Relaxed structures: amorphous Ag24Si21Se55

A learned potential made each cell by melting and quenching, and DFT then relaxed it at 0 K.

A cell of the glass, with its volume free (24 Ag, 55 Se and 21 Si atoms), relaxed in r2SCAN+rVV10:
100
Lattice="13.5301 0 0 0 13.5301 0 0 0 13.5301" pbc="T T T"
Se 4.871 3.975 0.427
Si 0.893 10.354 0.38
Se 10.008 12.481 0.539
Si 12.1 4.081 0.78
Si 8.408 7.242 0.935
Se 6.145 7.633 0.885
Se 8.632 4.952 1.023
Se 7.887 1.61 1.105
Se 2.015 5.666 1.198
Se 6.407 11.448 1.163
Se 2.63 9.133 1.333
Si 8.087 12.894 1.615
Ag 10.308 10.261 1.72
Se 12.921 11.164 1.816
Se 1.916 2.175 2.011
Si 0.596 4.057 1.97
Ag 0.521 13.477 2.212
Si 1.352 7.522 2.292
Se 10.504 4.52 2.426
Se 12.608 7.548 2.354
Se 9.373 8.149 2.797
Ag 7.479 9.856 2.844
Ag 4.635 12.257 2.769
Si 7.07 1.616 3.225
Ag 5.316 7.112 3.297
Se 4.867 1.502 3.785
Se 2.351 12.042 3.783
Se 8.028 13.21 3.942
Se 11.495 0.446 3.975
Se 13.376 4.208 4.141
Se 7.655 3.571 4.244
Se 4.03 5.05 4.259
Si 13.132 6.52 4.358
Se 1.741 7.393 4.557
Se 5.535 9.371 4.661
Ag 0.068 1.42 4.931
Si 5.465 3.389 4.928
Ag 9.614 7.064 5.135
Ag 2.847 9.718 5.165
Ag 10.092 2.186 5.352
Se 9.888 10.809 5.364
Si 11.5 12.374 5.656
Se 13.378 11.166 6.029
Si 1.88 12.424 5.996
Se 11.918 6.778 6.196
Se 7.386 6.405 6.269
Si 5.885 8.132 6.482
Se 1.916 1.091 6.586
Si 3.654 5.132 6.579
Ag 8.505 0.551 7.172
Se 5.13 3.466 7.158
Ag 10.42 9.051 7.164
Se 1.628 4.541 7.282
Se 3.884 7.307 7.316
Se 3.032 11.115 7.418
Se 6.237 12.964 7.382
Se 11.167 0.287 7.472
Se 8.883 3.271 7.514
Ag 8.278 11.211 7.482
Ag 10.991 4.932 8.032
Se 6.737 9.144 8.391
Si 7.787 7.037 8.522
Ag 0.494 0.977 8.745
Ag 0.758 11.28 8.751
Se 0.646 8.335 8.917
Se 9.949 7.213 9.015
Ag 0.134 5.783 9.299
Ag 2.204 3.484 9.549
Ag 12.066 9.547 9.514
Si 5.752 13.484 9.521
Si 8.69 2.503 9.637
Se 12.518 3.375 9.566
Si 11.007 12.827 9.571
Se 9.918 10.857 9.747
Se 6.44 5.697 9.755
Se 3.472 0.175 9.857
Se 6.406 2.17 10.021
Ag 4.572 7.513 10.076
Se 13.076 12.775 10.505
Se 9.547 0.652 10.707
Si 1.681 8.55 10.962
Se 9.138 4.17 11.142
Se 3.572 9.878 11.074
Se 6.2 11.997 11.209
Se 2.422 6.429 11.266
Si 11.361 3.728 11.474
Ag 7.062 7.207 11.686
Si 3.883 12.352 11.687
Se 1.675 2.924 11.984
Se 13.393 9.137 12.301
Ag 9.363 10.626 12.413
Ag 6.359 2.324 12.55
Se 12.103 5.573 12.597
Se 9.312 8.065 12.565
Ag 0.282 0.736 12.775
Ag 4.545 6.34 12.773
Se 11.539 2.132 13.184
Se 2.032 12.285 13.325
Se 4.518 0.578 13.419
Si 3.236 2.482 13.506

A cell of the glass, with its volume free (24 Ag, 55 Se and 21 Si atoms), relaxed in r2SCAN+rVV10:
100
Lattice="13.5036 0 0 0 13.5036 0 0 0 13.5036" pbc="T T T"
Ag 3.348 12.034 0.077
Se 10.446 4.597 0.2
Se 0.156 6.451 0.178
Se 7.495 3.086 0.399
Se 3.297 4.024 0.396
Se 10.473 1.25 0.536
Si 4.632 5.844 0.632
Se 10.431 10.923 0.666
Se 3.444 7.787 0.84
Ag 11.723 8.032 0.873
Si 12.66 1.848 1.013
Se 13.49 13.169 1.192
Se 9.178 7.709 1.46
Ag 5.502 11.016 1.867
Ag 1.341 4.551 2.051
Se 7.194 13.027 2.128
Ag 3.774 2.231 2.195
Si 10.181 5.815 2.224
Si 6.985 4.039 2.344
Ag 2.178 9.958 2.255
Se 3.097 13.238 2.464
Se 5.838 6.01 2.559
Ag 9.795 13.416 2.711
Se 12.85 3.012 2.841
Se 13.237 9.085 2.872
Ag 11.137 10.867 3.124
Se 8.963 4.267 3.452
Ag 8.732 9.088 3.509
Ag 12.438 0.166 3.752
Se 5.789 2.771 3.847
Se 4.272 10 3.873
Si 6.763 0.664 3.974
Se 11.44 6.085 4.121
Se 1.878 6.152 4.07
Si 13.431 7.255 4.165
Si 3.902 12.173 4.319
Se 8.821 0.993 5.027
Se 1.139 0.884 5.151
Se 7.726 10.681 5.238
Se 7.385 7.181 5.408
Se 11.3 11.874 5.44
Se 0.826 10.591 5.62
Se 5.398 13.359 5.597
Si 2.177 12.436 5.873
Ag 5.319 5.72 6.03
Si 9.178 12.411 5.998
Se 3.55 3.774 6.486
Ag 1.361 5.099 6.502
Se 13.172 7.283 6.567
Si 7.997 8.902 6.722
Ag 8.086 5.016 6.808
Se 10.617 4.217 7.235
Se 3.123 8.232 7.28
Si 0.985 9.054 7.291
Si 0.805 1.096 7.423
Se 10.173 8.592 7.454
Se 6.694 2.898 7.798
Ag 10.063 1.687 7.965
Se 2.548 13.136 8.022
Se 12.361 0.256 8.138
Ag 11.466 11.116 8.126
Se 8.859 12.735 8.193
Se 0.668 3.156 8.319
Si 4.752 3.837 8.406
Se 6.995 9.186 8.758
Se 5.272 6.044 8.925
Se 0.083 9.858 9.21
Si 10.368 4.566 9.415
Si 3.48 7.422 9.388
Si 8.982 8.203 9.381
Ag 7.71 1.549 9.791
Se 8.535 5.966 9.766
Se 5.474 13.017 9.787
Ag 2.246 11.114 10.158
Ag 12.52 1.697 10.281
Se 3.779 3.062 10.397
Se 12.3 5.497 10.369
Ag 9.804 11.617 10.433
Ag 12.237 8.076 10.59
Se 4.176 9.217 10.648
Se 9.9 2.818 10.725
Se 1.96 6.62 10.915
Si 3.999 0.794 10.982
Se 9.789 9.109 11.272
Se 12.119 12.629 11.341
Se 2.058 13.381 11.522
Se 8.423 13.419 11.832
Si 6.369 12.654 11.925
Ag 5.679 3.455 12.174
Se 5.801 6.227 12.23
Si 2.72 8.35 12.254
Se 0.025 2.827 12.547
Ag 8.365 5.61 12.473
Si 12.467 4.915 12.637
Ag 12.417 10.074 12.571
Ag 7.488 8.358 12.652
Se 5.922 10.651 12.857
Se 5.092 0.817 13.028
Se 1.457 10.085 12.985
Si 11.538 12.776 13.502

A cell of the glass, with its volume free (24 Ag, 55 Se and 21 Si atoms), relaxed in r2SCAN+rVV10:
100
Lattice="13.5049 0 0 0 13.5049 0 0 0 13.5049" pbc="T T T"
Ag 10.306 11.4 0.024
Se 10.617 8.285 0.743
Ag 3.103 5.611 0.948
Si 3.371 2.457 0.976
Se 7.96 5.109 1.063
Si 7.049 12.385 1.088
Ag 13.408 0.292 1.173
Se 3.976 8.006 1.188
Se 11.101 1.859 1.407
Se 2.546 0.418 1.547
Ag 13.459 3.063 1.837
Se 8.157 10.598 1.823
Se 0.314 7.812 1.872
Ag 6.362 8.559 1.947
Se 11.969 11.714 1.982
Ag 10.738 4.317 2.132
Si 9.703 6.597 2.15
Ag 5.635 5.826 2.321
Se 1.791 10.753 2.615
Se 6.382 0.306 2.732
Si 2.363 8.549 2.705
Si 13.127 9.929 2.756
Se 4.103 3.534 2.876
Ag 10.275 0.252 3.373
Ag 12.011 6.378 3.517
Se 8.203 7.602 3.475
Ag 6.662 3.323 3.654
Se 5.38 10.456 3.97
Se 0.463 4.367 4.101
Ag 2.472 13.138 4.091
Se 13.442 0.654 4.438
Si 6.546 12.396 4.548
Se 8.949 2.465 4.566
Se 12.184 9.178 4.687
Ag 4.268 1.76 4.888
Ag 11.257 3.911 4.872
Se 2.884 7.946 4.877
Se 8.839 11.85 4.859
Se 5.941 5.551 5.244
Ag 9.513 9.219 5.154
Si 0.509 2.591 5.524
Si 3.81 9.948 5.577
Se 9.636 5.949 5.76
Ag 13.491 10.891 6.034
Ag 11.697 13.244 5.997
Ag 3.972 4.302 6.238
Se 2.443 11.618 6.244
Se 5.594 13.419 6.281
Si 7.665 5.051 6.598
Se 2.399 2.375 6.77
Se 8.354 2.861 6.894
Se 9.379 12.975 6.953
Se 12.295 2.649 7.105
Se 12.933 6.489 7.053
Ag 5.85 2.367 7.351
Se 5.227 9.445 7.362
Si 10.728 6.721 7.622
Se 9.9 8.796 7.849
Si 12.568 4.593 8.3
Ag 11.836 10.406 8.324
Ag 4.301 11.893 8.292
Se 7.309 6.093 8.631
Se 3.515 6.249 8.603
Se 13.315 12.518 8.723
Si 3.751 8.528 8.843
Se 1.541 9.139 8.773
Ag 9.278 11.624 9.09
Se 10.534 5.036 9.189
Se 4.671 3.187 9.595
Si 5.374 5.394 9.605
Se 10.424 1.299 9.911
Se 0.656 4.325 9.889
Se 6.453 0.364 10.051
Se 3.16 13.307 10.131
Se 7.433 10.437 10.509
Si 11.81 13.191 10.462
Se 12.236 7.915 10.733
Si 1.173 12.496 10.661
Se 4.294 9.249 10.925
Si 2.017 9.024 11.029
Se 11.036 11.172 11.076
Si 6.082 2.287 11.235
Se 8.125 3.368 11.244
Si 13.466 6.041 11.251
Se 8.82 7.07 11.467
Si 6.944 12.279 11.629
Se 13.469 0.545 11.844
Se 5.48 6.004 11.841
Se 1.882 6.96 12.06
Se 1.059 10.729 12.175
Si 7.609 5.328 12.322
Ag 10.473 1.948 12.428
Si 10.934 7.018 12.387
Ag 3.262 13.112 12.705
Se 12.021 5.059 12.805
Ag 8.226 9.455 12.883
Se 8.382 13.432 13.042
Se 5.373 11.626 13.21
Se 1.798 3.652 13.436
Se 5.511 2.377 13.452

A cell of the glass, with its volume free (24 Ag, 55 Se and 21 Si atoms), relaxed in r2SCAN+rVV10:
100
Lattice="13.5393 0 0 0 13.5393 0 0 0 13.5393" pbc="T T T"
Ag 9.54 0.717 0.037
Ag 12.87 11.197 0.007
Ag 3.189 1.519 0.396
Se 0.269 8.815 0.533
Se 12.255 5.339 0.593
Si 11.916 7.662 0.765
Si 5.997 12.383 0.886
Se 10.653 12.196 1.057
Se 7.223 7.92 1.448
Se 8.986 4.598 1.464
Ag 9.25 9.864 1.474
Se 12.28 1.905 1.844
Se 5.468 4.69 1.829
Se 4.264 11.288 1.846
Se 7.331 0.334 2.02
Ag 4.627 8.433 2.076
Si 7.359 5.936 2.408
Si 10.89 5.347 2.489
Si 11.745 13.334 2.626
Se 3.707 1.375 3.008
Se 1.175 4.452 2.995
Se 11.158 7.579 2.969
Se 13.534 12.115 3.386
Si 5.839 0.915 3.628
Ag 0.164 6.827 3.642
Ag 2.685 12.556 3.633
Si 13.12 3.029 3.735
Ag 5.922 10.288 3.73
Ag 3.751 3.93 3.788
Se 8.539 9.845 4.077
Se 1.451 8.987 4.15
Se 3.506 7.804 4.314
Se 11.285 4.203 4.465
Se 10.652 0.239 4.619
Se 6.879 2.686 4.572
Se 7.842 5.969 4.656
Se 6.348 12.681 5.039
Si 12.836 13.251 5.29
Se 0.451 1.728 5.405
Ag 1.936 5.292 5.396
Si 8.616 8.025 5.412
Ag 9.683 11.541 5.598
Se 3.101 11.401 5.999
Se 4.491 4.912 6.208
Ag 4.695 9.197 6.154
Se 10.712 7.61 6.321
Si 5.449 2.898 6.399
Ag 0.196 9.299 6.563
Si 4.721 12.818 6.614
Se 3.775 1.339 6.707
Se 12.739 11.874 7.029
Se 0.611 6.621 7.139
Se 7.124 8.359 7.13
Se 8.342 1.016 7.5
Ag 12.7 4.69 7.98
Ag 1.585 11.511 8.103
Si 6.884 2.691 8.212
Se 9.466 11.251 8.183
Ag 5.821 6.021 8.409
Se 11.636 2.444 8.471
Se 8.017 4.565 8.475
Se 3.812 7.933 8.541
Se 5.659 11.804 8.483
Si 10.609 7.904 8.659
Si 7.765 12.728 8.692
Si 2.144 6.453 8.819
Si 8.577 9.145 8.766
Se 2.734 4.216 9.109
Se 12.417 9.235 9.057
Se 1.464 0.675 9.696
Se 11.017 5.97 9.764
Se 5.507 1.945 9.904
Si 13.025 1.806 10.091
Ag 9.669 3.277 10.242
Se 2.22 10.605 10.453
Ag 5.251 7.661 10.69
Se 7.443 9.287 10.661
Se 1.231 6.775 10.91
Se 12.359 11.955 10.851
Se 8.251 12.907 10.871
Ag 4.512 11.703 11.038
Si 1.835 4.604 11.163
Si 1.105 12.427 11.169
Si 6.935 1.126 11.456
Se 11.726 0.593 11.574
Ag 12.903 8.938 11.569
Se 13.416 3.475 11.664
Se 6.318 5.444 11.706
Ag 10.232 5.51 12.219
Se 8.296 2.618 12.451
Ag 8.038 7.264 12.473
Se 5.123 0.158 12.659
Se 10.38 8.493 12.858
Ag 5.329 9.467 12.981
Se 3.011 4.083 13.079
Si 4.774 5.643 13.327
Se 3.617 7.594 13.295
Ag 0.362 1.472 13.352
Se 7.361 10.975 13.424
Se 1.598 12.789 13.353

A cell of the glass, with its volume free (24 Ag, 55 Se and 21 Si atoms), relaxed in r2SCAN+rVV10:
100
Lattice="13.5917 0 0 0 13.5917 0 0 0 13.5917" pbc="T T T"
Se 3.1 6.267 0.192
Se 3.774 2.421 0.264
Ag 6.922 7.353 0.463
Si 5.201 9.084 0.467
Se 9.576 6.525 0.633
Se 2.766 12.372 0.628
Si 7.463 1.308 0.708
Si 9.42 4.207 0.901
Si 1.776 7.799 1.053
Se 6.16 10.97 1.442
Ag 11.748 8.576 1.526
Ag 1.924 1.294 1.645
Se 9.45 0.637 1.653
Se 9.899 10.321 1.696
Ag 12.425 11.371 1.71
Ag 2.369 4.087 1.909
Se 13.552 6.861 2.039
Se 3.587 8.945 2.231
Si 4.026 11.308 2.176
Se 5.952 0.883 2.282
Si 8.983 6.527 2.932
Se 6.937 7.41 2.982
Ag 6.758 3.362 3.123
Se 0.109 3.657 3.221
Se 9.306 4.222 3.23
Se 0.706 10.428 3.405
Se 0.413 0.201 3.464
Se 4.451 4.746 3.45
Ag 7.362 12.943 3.805
Si 9.801 9.849 3.899
Se 3.912 12.321 4.179
Ag 3.446 7.006 4.255
Se 10.385 7.63 4.381
Ag 0.575 8.037 4.453
Si 1.613 12.113 4.601
Si 0.519 2.118 4.765
Ag 12.913 5.504 4.837
Se 7.783 10.408 4.95
Se 11.207 11.122 5.196
Si 4.166 3.659 5.381
Se 6.093 2.383 5.69
Se 8.853 0.352 5.816
Se 2.646 1.964 5.751
Se 1.64 6.109 6.045
Se 3.57 9.082 6.057
Se 7.634 5.815 6.164
Ag 5.567 7.417 6.151
Si 9.232 11.782 6.162
Se 12.437 1.629 6.267
Se 11.261 5.157 6.763
Se 1.546 12.408 6.815
Se 13.247 8.791 7.035
Si 6.565 4.11 7.19
Ag 6.723 0.211 7.272
Si 1.864 8.047 7.282
Se 4.358 4.84 7.386
Ag 3.855 11.29 7.459
Si 12.314 3.433 7.696
Ag 13.072 11.109 8.134
Ag 9.166 6.108 8.235
Ag 3.421 2.474 8.398
Se 9.387 11.362 8.44
Se 0.845 3.869 8.546
Se 6.657 8.686 8.538
Ag 12.329 6.842 8.612
Se 7.702 3.252 8.955
Se 5.653 12.299 8.987
Ag 1.063 0.995 9.103
Ag 10.931 9.289 9.142
Si 7.286 10.753 9.236
Se 2.515 8.344 9.406
Se 12.409 13.286 9.438
Se 11.249 3.054 9.705
Ag 5.878 1.629 9.794
Ag 0.059 9 10.231
Se 9.743 7.211 10.42
Se 3.463 0.932 10.483
Si 13.199 3.984 10.476
Si 7.718 8.165 10.532
Se 3.649 4.596 10.741
Ag 6.288 4.426 10.772
Se 1.497 11.835 10.964
Se 12.84 6.079 11.192
Ag 1.866 6.511 11.178
Si 12.801 12.109 11.316
Se 7.794 10.292 11.425
Se 9.366 0.681 11.453
Se 11.644 10.236 11.579
Se 6.226 6.896 11.699
Si 2.962 2.756 11.793
Se 4.183 9.556 12.043
Se 0.644 2.755 12.155
Se 7.228 0.109 12.354
Si 2.344 10.697 12.728
Si 10.648 1.015 13.352
Se 0.654 9.313 13.394
Se 12.614 13.355 13.388
Se 11.279 3.273 13.545
Ag 0.613 5.122 13.5
Se 7.424 3.543 13.59

A cell of the glass, with its volume free (24 Ag, 55 Se and 21 Si atoms), relaxed in r2SCAN+rVV10:
100
Lattice="13.4543 0 0 0 13.4543 0 0 0 13.4543" pbc="T T T"
Ag 8.752 6.317 0.088
Se 1.983 1.524 0.338
Se 1.244 7.928 0.542
Si 13.107 1.613 0.723
Se 4.932 8.449 0.691
Se 11.656 10.797 0.724
Se 10.178 3.934 0.864
Se 3.241 5.054 0.909
Si 12.461 3.871 1.046
Se 6.141 2.514 1.243
Si 6.092 0.286 1.311
Ag 9.688 1.46 1.498
Se 8.317 8.991 1.535
Si 3.144 7.278 1.605
Ag 2.4 12.023 1.913
Se 11.633 7.5 2.138
Si 10.519 9.416 2.149
Se 7.084 5.687 2.225
Ag 6.376 10.702 2.276
Se 8.168 12.915 2.26
Se 12.144 0.624 2.633
Si 12.274 11.714 2.724
Se 4.726 12.66 2.739
Se 0.011 4.56 2.862
Ag 9.92 5.571 2.853
Si 7.505 7.658 3.329
Se 3.065 2.142 3.599
Se 0.748 11.069 3.71
Se 4.693 3.866 3.83
Ag 0.1 8.503 3.764
Se 2.808 7.419 3.883
Se 8.292 2.559 3.968
Se 10.493 10.843 3.983
Se 5.924 8.938 4.243
Si 8.112 0.383 4.522
Ag 11.712 3.812 4.497
Se 8.956 6.873 4.869
Si 3.591 5.486 5.03
Ag 7.262 4.736 5.287
Se 12.3 7.081 5.63
Si 2.273 2.4 5.7
Se 6.475 12.729 5.703
Se 0.399 1.097 5.864
Se 1.702 4.589 5.946
Ag 10.406 9 5.991
Se 9.798 0.053 6.107
Ag 9.586 3.139 6.138
Ag 1.236 12.089 6.343
Se 5.229 6.069 6.527
Ag 6.369 9.139 6.771
Se 3.549 10.955 6.784
Se 11.796 3.975 7.091
Se 3.807 1.531 7.199
Se 2.137 7.485 7.34
Si 13.382 8.012 7.26
Si 8.139 12.346 7.26
Ag 5.485 3.573 7.363
Se 12.902 10.259 7.371
Si 12.844 2.093 7.744
Se 8.662 10.188 7.66
Se 7.947 3.111 8.253
Se 9.132 6.824 8.346
Si 3.044 9.363 8.28
Ag 5.131 11.589 8.738
Se 11.906 0.375 8.754
Se 0.991 3.301 9.019
Se 5.084 8.608 9.119
Se 6.947 13.319 9.156
Si 2.824 1.946 9.306
Ag 4.736 5.548 9.295
Si 8.534 4.9 9.473
Se 12.803 7.43 9.543
Ag 9.847 1.612 9.596
Si 13.156 9.86 9.628
Si 10.575 6.813 10.14
Ag 9.588 10.012 10.097
Se 2.317 13.31 10.093
Se 1.923 9.92 10.181
Se 4.511 2.98 10.302
Se 10.536 4.526 10.536
Se 2.494 6.253 10.796
Se 6.925 5.581 10.946
Ag 6.229 9.97 10.924
Se 11.881 11.051 10.856
Ag 13.169 2.837 11.196
Si 7.547 13.007 11.467
Ag 4.292 7.943 11.695
Se 8.856 1.297 12.042
Se 10.156 7.934 11.984
Se 8.209 10.989 12.13
Se 12.528 0.534 12.215
Si 1.361 13.397 12.206
Ag 7.153 3.348 12.314
Se 13.114 5.041 12.6
Se 5.432 13.125 12.575
Ag 4.352 2.715 12.824
Si 1.752 5.989 12.842
Se 1.573 11.343 13.026
Ag 4.211 10.816 13.244
Ag 5.759 5.701 13.374
